Relaxed crystal structures

AgHg2AlO4 (P-421c), relaxed in r2SCAN+rVV10:
{"group": "P-42_1c", "cell": {"a": 6.026, "c": 6.259}, "sites": [["Al", "2a", 0, 0, 0], ["Ag", "2b", 0, 0, 0.5], ["Hg", "4d", 0, 0.5, 0.3323], ["O", "8e", 0.1927, 0.131, 0.1717]]}

NaHg2AlO4 (P-421c), relaxed in r2SCAN+rVV10:
{"group": "P-42_1c", "cell": {"a": 6.012, "c": 6.243}, "sites": [["Al", "2a", 0, 0, 0], ["Na", "2b", 0, 0, 0.5], ["Hg", "4d", 0, 0.5, 0.3254], ["O", "8e", 0.1933, 0.1341, 0.1707]]}

AlIrBr2Cl4 (C2/c), relaxed in r2SCAN+rVV10:
{"group": "I2/a", "cell": {"a": 6.118, "b": 10.474, "c": 12.478, "beta": 108.84}, "sites": [["Ir", "4e", 0.25, 0.0903, 0], ["Al", "4e", 0.25, 0.4209, 0], ["Br", "8f", 0.9931, 0.0787, 0.1181], ["Cl", "8f", 0.4637, 0.2583, 0.1125], ["Cl", "8f", 0.0041, 0.4305, 0.1116]]}

AlRhBr2Cl4 (C2/c), relaxed in r2SCAN+rVV10:
{"group": "I2/a", "cell": {"a": 6.082, "b": 10.437, "c": 12.485, "beta": 108.67}, "sites": [["Rh", "4e", 0.25, 0.0893, 0], ["Al", "4e", 0.25, 0.4194, 0], ["Br", "8f", 0.9939, 0.0785, 0.1188], ["Cl", "8f", 0.4644, 0.2574, 0.1128], ["Cl", "8f", 0.0031, 0.4303, 0.1114]]}

AlRhBr2Cl4 (P-1), relaxed in r2SCAN+rVV10:
{"group": "P-1", "cell": {"a": 7.278, "b": 6.909, "c": 9.436, "alpha": 64.91, "beta": 90.14, "gamma": 74.96}, "sites": [["Rh", "1a", 0, 0, 0], ["Rh", "1d", 0.5, 0, 0], ["Al", "2i", 0.2621, -0.0469, 0.3792], ["Br", "2i", 0.1829, 0.2731, 0.9609], ["Br", "2i", 0.3163, 0.7322, 0.0232], ["Cl", "2i", 0.0361, -0.1313, 0.2767], ["Cl", "2i", 0.5293, -0.1249, 0.2759], ["Cl", "2i", 0.1769, 0.2838, 0.3483], ["Cl", "2i", 0.3248, 0.7109, 0.6149]]}

AlIrI2Br4 (P-1), relaxed in r2SCAN+rVV10:
{"group": "P-1", "cell": {"a": 6.75, "b": 12.035, "c": 7.316, "alpha": 92.41, "beta": 116.92, "gamma": 84.89}, "sites": [["Ir", "2i", 0.26, 0.077, 0.0445], ["Al", "2i", 0.2404, 0.3461, 0.2306], ["I", "2i", 0.0398, 0.0336, 0.2546], ["I", "2i", 0.4726, 0.1067, 0.8219], ["Br", "2i", 0.5308, 0.1969, 0.3346], ["Br", "2i", 0.0191, 0.2582, 0.9105], ["Br", "2i", 0.0726, 0.3507, 0.4364], ["Br", "2i", 0.3654, 0.5039, 0.1814]]}

AlSbI4Br2 (P-1), relaxed in r2SCAN+rVV10:
{"group": "P-1", "cell": {"a": 7.462, "b": 11.959, "c": 7.965, "alpha": 83.83, "beta": 117.37, "gamma": 93.57}, "sites": [["Sb", "2i", 0.2735, 0.0879, 0.0243], ["Al", "2i", 0.2919, 0.3818, 0.1984], ["I", "2i", 0.053, 0.0325, 0.2741], ["I", "2i", 0.4869, 0.1261, 0.7877], ["I", "2i", 0.5831, 0.2362, 0.3376], ["I", "2i", 0.0697, 0.312, 0.8584], ["Br", "2i", 0.1036, 0.364, 0.3565], ["Br", "2i", 0.4171, 0.5561, 0.1751]]}

BiAlI4Br2 (P-1), relaxed in r2SCAN+rVV10:
{"group": "P-1", "cell": {"a": 7.562, "b": 12.078, "c": 8.033, "alpha": 82.48, "beta": 117.75, "gamma": 94.26}, "sites": [["Bi", "2i", 0.2762, 0.0895, 0.0278], ["Al", "2i", 0.2931, 0.3837, 0.1916], ["I", "2i", 0.0585, 0.0315, 0.2783], ["I", "2i", 0.4889, 0.1274, 0.7818], ["I", "2i", 0.5859, 0.2409, 0.3311], ["I", "2i", 0.0694, 0.3179, 0.8545], ["Br", "2i", 0.1145, 0.36, 0.3556], ["Br", "2i", 0.4149, 0.558, 0.1689]]}

AlAsI4Br2 (P-1), relaxed in r2SCAN+rVV10:
{"group": "P-1", "cell": {"a": 7.187, "b": 11.672, "c": 7.802, "alpha": 88.05, "beta": 116.1, "gamma": 91.86}, "sites": [["As", "2i", 0.2654, 0.0851, 0.015], ["Al", "2i", 0.284, 0.3797, 0.2158], ["I", "2i", 0.044, 0.037, 0.2635], ["I", "2i", 0.4905, 0.1189, 0.8093], ["I", "2i", 0.5651, 0.2243, 0.3525], ["I", "2i", 0.0699, 0.2972, 0.8691], ["Br", "2i", 0.0629, 0.3803, 0.3514], ["Br", "2i", 0.4298, 0.5513, 0.199]]}

AlIrI2Br4 (C2/c), relaxed in r2SCAN+rVV10:
{"group": "I2/a", "cell": {"a": 6.563, "b": 11.176, "c": 13.396, "beta": 108.83}, "sites": [["Ir", "4e", 0.25, 0.0898, 0], ["Al", "4e", 0.25, 0.4204, 0], ["I", "8f", 0.9944, 0.0775, 0.118], ["Br", "8f", 0.4644, 0.2573, 0.1131], ["Br", "8f", 0.0027, 0.4294, 0.1126]]}
